Relaxed structures: P63/mmc Cr2AlC(10-10) on Im-3m Ta(110)

2 cells of Cr2AlC(10-10) on 9 of Ta(110), with [1-210] along [1-13]; the film is strained by +1.2% and −4.1% in the plane and +1.5% along its normal. The learned potential PET-MAD placed the film on the substrate, for up to three pairs of terminations. DFT then relaxed up to 6 Å on each side of the interface, with the rest of the substrate held and the rest of the film rigid, and the same atoms of each slab alone.

The interface (20 Al, 20 C, 40 Cr and 45 Ta atoms), relaxed in r2SCAN+rVV10:
125
Lattice="0.9509 5.3791 0 -12.3617 2.6896 0 0 0 38.4" pbc="T T F"
Ta -9.508 2.687 7.649
Ta -6.656 2.687 7.649
Ta -3.803 2.687 7.649
Ta -0.95 2.687 7.649
Ta -10.459 5.377 7.649
Ta -7.607 5.377 7.649
Ta -4.754 5.377 7.649
Ta -1.901 5.376 7.649
Ta 0.952 5.377 7.649
Ta -4.754 1.344 9.855
Ta -1.902 1.344 9.855
Ta -11.411 4.034 9.855
Ta -8.558 4.034 9.855
Ta -5.705 4.034 9.855
Ta -2.852 4.034 9.855
Ta 0 4.033 9.855
Ta -9.509 6.723 9.855
Ta -6.656 6.723 9.855
Ta 0 0 12.219
Ta -9.509 2.69 12.219
Ta -6.656 2.69 12.219
Ta -3.804 2.69 12.219
Ta -0.951 2.69 12.219
Ta -10.46 5.379 12.219
Ta -7.607 5.379 12.219
Ta -4.755 5.379 12.219
Ta -1.902 5.379 12.219
Ta -8.476 4.065 14.344
Ta -9.591 6.691 14.344
Ta -11.545 4.005 14.407
Ta -6.521 6.751 14.407
Ta -0.163 4.001 14.599
Ta -5.543 4.066 14.6
Ta -1.996 1.338 14.803
Ta -4.66 1.35 14.804
Ta -2.853 4.033 14.856
Ta -9.509 2.687 16.299
Ta -10.589 5.269 16.573
Ta -7.477 5.484 16.573
Ta -6.598 2.852 16.753
Ta 0.893 5.213 16.752
Ta -0.945 2.626 17.372
Ta -4.76 5.44 17.372
Ta -3.787 2.717 17.482
Ta -1.918 5.348 17.48
Al -9.18 4.075 18.419
Al -8.886 6.677 18.419
C -5.624 3.276 18.674
C -0.083 4.784 18.673
Cr -7.492 2.12 18.891
Cr -11.526 3.251 18.89
Cr -6.973 4.726 19.016
Cr -11.093 6.026 19.016
C -0.151 2.113 19.406
C -5.554 5.948 19.407
Cr -1.31 0.781 20.18
Cr -5.346 1.901 20.181
Cr -0.824 3.724 20.232
Cr -4.882 4.336 20.233
Al -9.509 2.686 20.573
Al -9.033 5.375 20.613
Al -3.035 2.665 20.945
Al -2.67 5.396 20.945
Cr -11.415 4.533 21.115
Cr -6.652 6.217 21.116
Cr -7.203 3.542 21.187
Cr -10.863 7.207 21.187
C -0.332 0.692 21.907
C -6.325 1.989 21.908
C 0.154 3.395 21.922
C -5.859 4.665 21.923
Cr -1.1 2.234 22.787
Cr -5.08 3.132 22.764
Al -9.278 4.025 22.841
Cr -0.625 4.928 22.763
Cr -4.606 5.825 22.788
Al -8.789 6.726 22.841
Al -3.328 1.341 23.588
Cr -7.445 2.201 23.555
Cr -11.573 3.169 23.554
Al -2.853 4.03 23.581
Cr -6.973 4.896 23.553
Cr -11.094 5.853 23.552
C -0.001 2.011 24.403
C -6.181 3.358 24.405
C 0.475 4.701 24.403
C -5.706 6.048 24.405
Cr -1.299 0.869 25.22
Cr -5.359 1.812 25.22
Al -9.507 2.689 25.189
Cr -0.823 3.559 25.22
Cr -4.883 4.502 25.22
Al -9.031 5.379 25.189
Al -3.086 2.687 26.041
Cr -7.267 3.562 26.005
Cr -11.277 4.498 26.003
Al -2.611 5.376 26.041
Cr -6.791 6.251 26.005
Cr -10.802 7.188 26.003
C -0.207 0.668 26.846
C -6.45 2.013 26.85
C 0.269 3.358 26.846
C -5.975 4.703 26.85
Cr -1.033 2.22 27.685
Cr -5.141 3.152 27.678
Cr -0.558 4.91 27.685
Cr -4.666 5.842 27.678
Al -9.268 4.036 27.76
Al -8.793 6.726 27.76
Al -3.319 1.342 28.438
Cr -7.437 2.191 28.447
Cr -11.575 3.182 28.441
Al -2.844 4.032 28.438
Cr -6.961 4.881 28.447
Cr -11.1 5.872 28.441
C 0.109 2.023 29.418
C -6.275 3.348 29.418
C 0.585 4.713 29.418
C -5.799 6.038 29.418
Cr -1.327 0.911 29.881
Cr -5.314 1.77 29.878
Cr -0.851 3.6 29.881
Cr -4.839 4.46 29.878
Al -3.084 2.69 30.805
Al -2.609 5.38 30.805

The strained slab of P63/mmc Cr2AlC(10-10) alone (20 Al, 20 C and 40 Cr atoms), relaxed in r2SCAN+rVV10:
80
Lattice="0.9509 5.3791 0 -12.3617 2.6896 0 0 0 25.92" pbc="T T F"
Al -9.274 4.024 6.433
Al -8.799 6.714 6.434
Cr -7.548 2.244 7.446
Cr -11.476 3.115 7.445
Cr -7.073 4.933 7.446
Cr -11.001 5.805 7.445
C -0.07 2.001 7.913
C -6.117 3.358 7.914
C 0.405 4.691 7.913
C -5.641 6.048 7.914
Cr -1.235 0.841 8.876
Cr -5.428 1.829 8.877
Al -9.512 2.68 8.915
Cr -0.76 3.53 8.876
Cr -4.952 4.518 8.877
Al -9.037 5.369 8.915
Al -3.094 2.68 9.53
Al -2.618 5.369 9.53
Cr -7.229 3.559 9.703
Cr -11.32 4.49 9.703
Cr -6.754 6.248 9.703
Cr -10.845 7.18 9.703
C -0.279 0.667 10.504
C -6.384 2.002 10.505
C 0.196 3.357 10.504
C -5.908 4.692 10.505
Al -9.275 4.025 11.314
Al -8.799 6.715 11.314
Cr -1.087 2.216 11.351
Cr -5.101 3.143 11.352
Cr -0.612 4.906 11.351
Cr -4.625 5.832 11.352
Al -3.332 1.335 12.139
Cr -7.474 2.209 12.13
Cr -11.551 3.15 12.129
Al -2.856 4.025 12.139
Cr -6.998 4.898 12.13
Cr -11.075 5.84 12.129
C -0.004 2.006 12.965
C -6.184 3.353 12.967
C 0.471 4.695 12.965
C -5.709 6.042 12.967
Cr -1.302 0.864 13.783
Cr -5.362 1.807 13.783
Al -9.51 2.684 13.751
Cr -0.827 3.553 13.783
Cr -4.887 4.496 13.783
Al -9.035 5.373 13.751
Al -3.09 2.682 14.603
Cr -7.27 3.556 14.567
Cr -11.281 4.493 14.566
Al -2.614 5.371 14.603
Cr -6.794 6.246 14.567
Cr -10.805 7.182 14.566
C -0.21 0.663 15.409
C -6.453 2.008 15.412
C 0.266 3.353 15.409
C -5.978 4.697 15.412
Cr -1.036 2.215 16.247
Cr -5.144 3.147 16.241
Cr -0.561 4.905 16.247
Cr -4.669 5.837 16.241
Al -9.272 4.031 16.323
Al -8.796 6.721 16.323
Al -3.322 1.337 17.001
Cr -7.44 2.186 17.009
Cr -11.579 3.177 17.003
Al -2.847 4.027 17.001
Cr -6.965 4.875 17.009
Cr -11.103 5.866 17.003
C 0.106 2.018 17.98
C -6.278 3.343 17.98
C 0.581 4.707 17.98
C -5.803 6.032 17.98
Cr -1.33 0.905 18.443
Cr -5.317 1.765 18.44
Cr -0.855 3.595 18.443
Cr -4.842 4.455 18.44
Al -3.087 2.685 19.367
Al -2.612 5.374 19.367
